Relaxed structures: Sc6WO12

The amount of Na in Sc6WO12 was varied, by putting it in place of one Sc atom in cells of 38 and 19 atoms. In each cell the atoms and the lattice relaxed.

Na substituting for Sc in Sc6WO12 (R-3), 8.33% Na, spin-polarized, relaxed in r2SCAN (VASP):
38
Lattice="0.0031 -5.3059 -5.8243 4.6549 -2.7249 5.888 -4.6367 -2.7112 5.88" pbc="T T T"
O 1.174 -6.888 -2.344
O -1.927 -5.646 -2.278
O -0.743 -7.118 -0.487
O 1.877 -5.159 -0.511
O -1.172 -3.929 -0.391
Sc 1.389 -7.116 -0.193
Sc 0.814 -3.349 -0.238
Sc -2.173 -5.709 -0.112
W 4.622 -8.021 0.075
O 3.518 -6.768 0.942
O -3.069 -7.749 1.103
O -0.6 -1.509 1.06
O 0.941 -6.649 1.884
O -1.596 -5.601 1.94
O 0.664 -3.874 1.948
Sc 2.534 -2.923 2.657
Sc 0.784 -8.633 2.771
Sc -3.14 -4.419 2.867
W 0.069 -5.383 2.959
Na 3.332 -6.298 3.14
Sc -2.489 -7.718 3.217
Sc -0.765 -2.086 3.2
O -3.722 -6.213 3.603
O -0.606 -6.926 3.999
O -1.08 -4.089 3.953
O 1.455 -5.178 4.145
O 3.068 -3.055 4.764
O 0.582 -9.2 4.904
O -3.609 -3.944 4.875
Sc -0.845 -7.466 6.036
Sc 2.197 -5.097 6.145
Sc -1.32 -3.672 6.08
O -1.892 -5.62 6.413
O 0.784 -3.658 6.436
O 1.094 -6.89 6.566
O -0.532 -6.985 8.211
O -1.137 -3.836 8.225
O 1.934 -5.096 8.337

Na substituting for Sc in Sc6WO12 (R-3), 8.33% Na, spin-polarized, relaxed in PBEsol (VASP):
38
Lattice="0.004 -5.2873 -5.798 4.6148 -2.707 5.853 -4.6155 -2.703 5.8554" pbc="T T T"
O 1.16 -6.86 -2.33
O -1.926 -5.62 -2.24
O -0.735 -7.086 -0.471
O 1.862 -5.127 -0.514
O -1.147 -3.913 -0.376
Sc 1.39 -7.085 -0.196
Sc 0.833 -3.325 -0.238
Sc -2.173 -5.692 -0.135
W 4.587 -7.995 0.067
O 3.463 -6.738 0.916
O -3.044 -7.735 1.103
O -0.595 -1.505 1.076
O 0.923 -6.627 1.871
O -1.611 -5.573 1.923
O 0.677 -3.871 1.917
Sc 2.514 -2.921 2.637
Sc 0.794 -8.593 2.762
Sc -3.147 -4.403 2.824
W 0.047 -5.354 2.945
Na 3.275 -6.267 3.111
Sc -2.474 -7.705 3.209
Sc -0.799 -2.044 3.211
O -3.716 -6.199 3.584
O -1.09 -4.054 3.933
O -0.624 -6.9 3.981
O 1.42 -5.155 4.148
O 3.026 -3.057 4.738
O -3.608 -3.938 4.833
O 0.56 -9.16 4.879
Sc -0.842 -7.438 6.02
Sc 2.179 -5.057 6.117
Sc -1.302 -3.647 6.067
O -1.879 -5.588 6.372
O 0.772 -3.63 6.408
O 1.102 -6.849 6.487
O -0.56 -6.964 8.15
O -1.134 -3.831 8.193
O 1.891 -5.092 8.266

Na substituting for Sc in Sc6WO12 (R-3), 16.7% Na, spin-polarized, relaxed in r2SCAN (VASP):
19
Lattice="4.6911 2.6422 2.8837 -4.7402 2.6233 2.98 -0.042 -5.3206 2.9818" pbc="T T T"
O 1.397 0.236 1.177
W -4.723 2.626 2.985
Sc -0.727 -2.157 3.093
Sc 2.19 0.35 3.118
Na -1.437 1.626 3.068
O 0.852 1.831 3.526
O 1.152 -1.482 3.558
O -1.951 -0.483 3.588
O -1.24 -4.066 3.817
O 4.088 1.085 3.911
O 2.99 -3.055 4.823
O 0.922 4.075 4.774
O -4.168 -1.137 4.97
O -0.705 -1.679 5.333
O 1.893 0.321 5.358
O -1.22 1.408 5.428
Sc 0.669 2.037 5.595
Sc 1.451 -1.728 5.717
Sc -2.251 -0.303 5.773

Na substituting for Sc in Sc6WO12 (R-3), 16.7% Na, spin-polarized, relaxed in PBEsol (VASP):
19
Lattice="4.6786 2.6495 2.8639 -4.6884 2.5676 2.9534 -0.0751 -5.3042 2.9871" pbc="T T T"
O 1.359 0.225 1.209
W -0.072 -5.293 2.992
Sc -0.751 -2.124 3.132
Sc 2.204 0.337 3.101
Na -1.409 1.603 3.051
O 1.155 -1.471 3.52
O 0.859 1.812 3.537
O -1.976 -0.48 3.561
O -1.29 -4.037 3.795
O 4.078 1.077 3.889
O 0.949 4.047 4.723
O 2.935 -3.057 4.815
O -4.126 -1.184 4.96
O -0.668 -1.728 5.297
O 1.861 0.304 5.284
O -1.176 1.355 5.412
Sc 0.698 2.054 5.608
Sc 1.415 -1.73 5.675
Sc -2.193 -0.367 5.71
